Relaxed point defects in ScWB2 (Cmcm)

Each is one defect in a periodic cell, named by the atoms that it adds and removes. Nearby atoms may have rearranged, and its site needn't be the most stable one. Unless it was free, the lattice is the bulk crystal's, which may come from another functional.

Cu in place of one Sc atom (B40CuSc19W20), relaxed in r2SCAN:
80
Lattice="0 0 -10.5759 -7.7672 5.7791 -5.288 15.5344 0 21.1519" pbc="T T T"
B -3.11 2.904 -10.119
W -1.511 1.421 -9.254
Sc -4.668 4.674 -9.254
B -3.11 2.904 -8.389
B -1.559 2.857 -7.474
Sc 0 1.099 -6.611
W -3.103 4.345 -6.607
B -1.558 2.858 -5.742
B 1.558 2.858 -5.742
B -3.118 2.917 -4.831
B 0 2.923 -4.832
W -1.55 1.433 -3.966
W 1.55 1.433 -3.966
Sc -4.715 4.689 -3.966
Sc -1.558 4.672 -3.966
Sc 1.558 4.672 -3.966
B -3.118 2.917 -3.101
B 0 2.923 -3.1
B 3.118 2.917 -3.101
B -1.558 2.858 -2.19
B 1.558 2.858 -2.19
Sc 0 1.099 -1.321
Sc 3.108 1.102 -1.321
W -3.103 4.345 -1.325
W 0 4.349 -1.314
W 3.103 4.345 -1.325
B -1.559 2.857 -0.458
B 1.559 2.857 -0.458
B 4.665 2.865 -0.46
B 0 2.923 0.452
B 3.11 2.904 0.457
W 1.511 1.421 1.322
W 4.66 1.421 1.322
W 7.767 1.433 1.322
Sc -1.559 4.666 1.322
Sc 1.559 4.666 1.322
Sc 4.668 4.674 1.322
B 0 2.923 2.192
B 3.11 2.904 2.187
B 6.213 2.917 2.191
B 7.767 2.841 3.102
B 1.559 2.857 3.102
B 4.665 2.865 3.104
Sc 3.108 1.102 3.964
Sc 6.217 1.099 3.966
Sc 9.317 1.099 3.966
W 0 4.349 3.958
W 3.103 4.345 3.969
W 6.237 4.339 3.981
B 4.668 2.865 4.837
B 7.767 2.862 4.846
B 3.118 2.917 5.745
B 6.237 2.902 5.741
B 9.297 2.902 5.741
W 4.669 1.432 6.61
W 7.767 1.393 6.61
W 10.866 1.432 6.61
Sc 4.715 4.689 6.61
Cu 7.767 4.989 6.61
B 6.237 2.902 7.479
B 9.297 2.902 7.479
B 4.668 2.865 8.383
B 7.767 2.862 8.374
B 10.866 2.865 8.383
W 6.237 4.339 9.239
W 9.297 4.339 9.239
Sc 6.217 1.099 9.254
Sc 9.317 1.099 9.254
Sc 12.426 1.102 9.255
B 7.767 2.841 10.118
B 10.869 2.865 10.116
B 6.213 2.917 11.029
B 9.321 2.917 11.029
W 10.874 1.421 11.898
Sc 7.767 4.661 11.898
B 9.321 2.917 12.767
B 10.869 2.865 13.68
Sc 12.426 1.102 14.54
W 9.297 4.339 14.557
B 10.866 2.865 15.412

Cu in place of one W atom (B40CuSc20W19), relaxed in r2SCAN:
80
Lattice="0 0 -10.5759 -7.7672 5.7791 -5.288 15.5344 0 21.1519" pbc="T T T"
B -3.104 2.919 -10.117
W -1.552 1.436 -9.253
Sc -4.648 4.666 -9.253
B -3.103 2.919 -8.388
B -1.552 2.858 -7.472
Sc 0.003 1.102 -6.612
W 0.003 4.314 -6.569
W -3.084 4.35 -6.613
B -1.56 2.853 -5.741
B 1.566 2.853 -5.741
B -3.116 2.905 -4.828
B 0.003 2.888 -4.827
W -1.555 1.421 -3.965
W 1.561 1.421 -3.965
Sc -4.653 4.683 -3.965
Sc -1.553 4.663 -3.965
Sc 1.56 4.663 -3.965
B -3.116 2.905 -3.102
B 0.003 2.888 -3.102
B 3.122 2.905 -3.102
B -1.56 2.853 -2.189
B 1.567 2.853 -2.189
W 0.003 4.314 -1.361
Sc 0.003 1.102 -1.317
Sc 3.119 1.104 -1.315
W -3.084 4.35 -1.317
W 3.091 4.35 -1.317
B -1.551 2.858 -0.458
B 1.558 2.858 -0.458
B 4.669 2.87 -0.458
B 0.003 2.928 0.454
B 3.11 2.919 0.459
W 1.558 1.436 1.323
W 4.662 1.43 1.323
W 7.77 1.419 1.323
Sc -1.536 4.668 1.323
Sc 1.542 4.668 1.323
Sc 4.654 4.666 1.323
B 0.003 2.928 2.192
B 3.11 2.919 2.188
B 6.221 2.906 2.192
B 7.77 2.844 3.11
B 1.558 2.858 3.104
B 4.669 2.87 3.104
Sc 3.119 1.104 3.961
Sc 6.234 1.111 3.98
Sc 9.307 1.111 3.98
W 3.091 4.35 3.963
W 6.228 4.351 3.962
B 4.67 2.881 4.832
B 7.77 2.902 4.827
B 3.122 2.905 5.748
B 6.206 2.946 5.746
B 9.335 2.945 5.746
W 4.693 1.446 6.611
W 10.848 1.446 6.611
Cu 7.77 1.512 6.611
Sc 4.66 4.683 6.611
Sc 7.77 4.705 6.611
B 6.206 2.946 7.477
B 9.335 2.945 7.477
B 4.67 2.881 8.391
B 7.77 2.902 8.395
B 10.871 2.881 8.391
Sc 6.234 1.112 9.242
Sc 9.307 1.112 9.242
Sc 12.422 1.104 9.261
W 6.228 4.351 9.26
W 9.313 4.351 9.26
B 7.77 2.844 10.112
B 10.872 2.869 10.118
B 6.221 2.906 11.03
B 9.319 2.906 11.03
W 10.879 1.429 11.899
Sc 7.77 4.673 11.899
B 9.319 2.906 12.768
B 10.872 2.869 13.68
Sc 12.422 1.104 14.537
W 9.313 4.351 14.538
B 10.871 2.881 15.407

Cu in place of one B atom (B39CuSc20W20), relaxed in r2SCAN:
80
Lattice="0 0 -10.5759 -7.7672 5.7791 -5.288 15.5344 0 21.1519" pbc="T T T"
B -3.144 2.925 -10.125
Sc -4.676 4.673 -9.258
W -1.634 1.382 -9.2
B -3.113 2.926 -8.386
B -1.57 2.842 -7.452
W 0 4.324 -6.614
W -3.111 4.35 -6.608
Sc 0 1.073 -6.548
B -1.564 2.858 -5.728
B 1.564 2.858 -5.728
B -3.114 2.914 -4.832
B 0 2.904 -4.832
W -1.561 1.433 -3.957
W 1.561 1.433 -3.957
Sc -4.658 4.663 -3.97
Sc -1.557 4.674 -3.981
Sc 1.557 4.674 -3.981
B -3.115 2.922 -3.109
B 0 2.924 -3.103
B 3.115 2.922 -3.109
B -1.565 2.88 -2.207
B 1.565 2.88 -2.207
Sc 0 1.08 -1.358
W 0 4.432 -1.437
Sc 3.124 1.101 -1.326
W -3.128 4.367 -1.344
W 3.128 4.367 -1.344
B -1.686 2.878 -0.497
B 1.686 2.878 -0.497
B 4.684 2.864 -0.456
Cu 0 2.953 0.431
B 3.144 2.925 0.451
W 4.659 1.425 1.322
W 7.767 1.429 1.328
Sc -1.61 4.721 1.341
Sc 1.61 4.721 1.341
Sc 4.676 4.673 1.318
W 1.634 1.382 1.376
B 3.113 2.926 2.19
B 6.218 2.918 2.186
B 0 2.786 2.345
B 1.57 2.842 3.124
B 4.664 2.865 3.098
B 7.767 2.868 3.1
Sc 3.113 1.109 3.974
Sc 6.212 1.118 3.962
Sc 9.322 1.118 3.962
W 3.111 4.35 3.968
W 6.212 4.352 3.966
B 4.664 2.865 4.83
B 7.767 2.869 4.831
B 3.114 2.914 5.744
B 6.217 2.916 5.743
B 9.317 2.916 5.743
W 4.665 1.43 6.606
W 7.767 1.423 6.604
W 10.87 1.43 6.606
Sc 4.658 4.663 6.606
Sc 7.767 4.676 6.608
B 6.218 2.915 7.473
B 9.317 2.915 7.473
B 4.667 2.859 8.386
B 7.767 2.86 8.385
B 10.868 2.859 8.386
W 6.215 4.349 9.249
W 9.319 4.349 9.249
Sc 6.221 1.104 9.257
Sc 9.313 1.104 9.257
Sc 12.41 1.101 9.25
B 7.767 2.864 10.118
B 10.851 2.864 10.12
B 6.224 2.914 11.03
B 9.31 2.914 11.03
W 10.876 1.425 11.898
Sc 7.767 4.674 11.9
B 9.317 2.918 12.762
B 10.871 2.865 13.674
Sc 12.421 1.109 14.55
W 9.322 4.352 14.542
B 10.87 2.865 15.405
